Relaxed crystal structures

K2SnO2 (P212121), relaxed in HSE06:
{"group": "P2_12_12_1", "cell": {"a": 5.611, "b": 7.274, "c": 10.893}, "sites": [["K", "4a", 0.0024, 0.1442, 0.241], ["K", "4a", 0.005, 0.1144, 0.9188], ["Sn", "4a", 0.01, 0.6074, 0.9416], ["O", "4a", 0.0113, 0.4114, 0.0701], ["O", "4a", 0.1352, 0.3148, 0.4523]]}

KTaO3 (Fd-3m), relaxed in HSE06:
{"group": "Fd-3m", "origin": 2, "cell": {"a": 10.571}, "sites": [["K", "16d", 0.5, 0.5, 0.5], ["Ta", "16c", 0, 0, 0], ["O", "48f", 0.3132, 0.125, 0.125]]}

CsK2Lu3O6 (P-3m1), relaxed in HSE06:
{"group": "P-3m1", "cell": {"a": 3.417, "c": 19.173}, "sites": [["Cs", "1a", 0, 0, 0], ["K", "2d", "1/3", "2/3", 0.3392], ["Lu", "1b", 0, 0, 0.5], ["Lu", "2d", "1/3", "2/3", 0.8217], ["O", "2d", "1/3", "2/3", 0.1198], ["O", "2c", 0, 0, 0.2372], ["O", "2d", "1/3", "2/3", 0.5588]]}

K3Lu5O9 (P-31m), relaxed in HSE06:
{"group": "P-31m", "cell": {"a": 5.843, "c": 17.631}, "sites": [["Lu", "1a", 0, 0, 0], ["O", "6k", 0.3, 0, 0.084], ["Lu", "6k", 0.6608, 0, 0.1481], ["O", "2e", 0, 0, 0.2155], ["O", "4h", "1/3", "2/3", 0.2119], ["K", "6k", 0.3322, 0, 0.3242], ["O", "6k", 0.6667, 0, 0.4353], ["Lu", "1b", 0, 0, 0.5], ["Lu", "2d", "1/3", "2/3", 0.5]]}

K2TlLu3O6 (C2/m), relaxed in HSE06:
{"group": "C2/m", "cell": {"a": 5.895, "b": 10.21, "c": 6.575, "beta": 107.4}, "sites": [["Tl", "2b", 0, 0.5, 0], ["K", "4g", 0, 0.1668, 0], ["Lu", "2c", 0, 0, 0.5], ["Lu", "4h", 0, 0.3336, 0.5], ["O", "4i", 0.2717, 0, 0.3221], ["O", "8j", 0.2747, 0.3322, 0.3208]]}

CsK2Lu3O6 (C2/m), relaxed in HSE06:
{"group": "C2/m", "cell": {"a": 5.913, "b": 10.241, "c": 6.743, "beta": 106.89}, "sites": [["Cs", "2b", 0, 0.5, 0], ["K", "4g", 0, 0.1666, 0], ["Lu", "2c", 0, 0, 0.5], ["Lu", "4h", 0, 0.3323, 0.5], ["O", "4i", 0.2708, 0, 0.3272], ["O", "8j", 0.278, 0.3306, 0.3248]]}

CsK2Lu3O6 (C2/m), relaxed in HSE06:
{"group": "C2/m", "cell": {"a": 5.914, "b": 10.244, "c": 12.994, "beta": 98.73}, "sites": [["K", "2a", 0, 0, 0], ["Cs", "4g", 0, 0.3333, 0], ["K", "2d", 0, 0.5, 0.5], ["K", "4h", 0, 0.1669, 0.5], ["Lu", "4i", 0.7541, 0, 0.2599], ["Lu", "8j", 0.7529, 0.3337, 0.2598], ["O", "4i", 0.387, 0, 0.1723], ["O", "8j", 0.3927, 0.3352, 0.1723], ["O", "4i", 0.1161, 0, 0.3482], ["O", "8j", 0.1158, 0.3333, 0.3474]]}

K4Lu6CdO12 (P2/m), relaxed in HSE06:
{"group": "P2/m", "cell": {"a": 5.838, "b": 3.383, "c": 17.672, "beta": 91.86}, "sites": [["Cd", "1a", 0, 0, 0], ["O", "2m", 0.2749, 0, 0.0906], ["O", "2n", 0.8156, 0.5, 0.083], ["Lu", "2m", 0.6288, 0, 0.1416], ["Lu", "2n", 0.1336, 0.5, 0.1562], ["O", "2m", -0.0366, 0, 0.2166], ["O", "2n", 0.4823, 0.5, 0.2101], ["K", "2m", 0.3203, 0, 0.3257], ["K", "2n", 0.8104, 0.5, 0.3234], ["O", "2m", 0.6597, 0, 0.4357], ["O", "2n", 0.1606, 0.5, 0.4352], ["Lu", "1c", 0, 0, 0.5], ["Lu", "1h", 0.5, 0.5, 0.5]]}

CsK2Lu3O6 (P63/mmc), relaxed in HSE06:
{"group": "P6_3/mmc", "cell": {"a": 3.418, "c": 38.303}, "sites": [["Cs", "2b", 0, 0, 0.25], ["K", "4f", "1/3", "2/3", 0.5805], ["Lu", "2a", 0, 0, 0], ["Lu", "4f", "1/3", "2/3", 0.1609], ["O", "4f", "1/3", "2/3", 0.0294], ["O", "4e", 0, 0, 0.1315], ["O", "4f", "1/3", "2/3", 0.6902]]}

CsK2Lu3O6 (Cmcm), relaxed in HSE06:
{"group": "Cmcm", "cell": {"a": 10.243, "b": 5.914, "c": 25.66}, "sites": [["K", "4a", 0, 0, 0], ["K", "8e", 0.3331, 0, 0], ["K", "4c", 0, 0.3333, 0.25], ["Cs", "8g", 0.3333, 0.3333, 0.25], ["Lu", "8f", 0, 0.6659, 0.1202], ["Lu", "16h", 0.3337, 0.6671, 0.1202], ["O", "8f", 0, 0.3333, 0.076], ["O", "16h", 0.3333, 0.3333, 0.0763], ["O", "8f", 0, 0.0037, 0.164], ["O", "16h", 0.3352, 0.9981, 0.164]]}
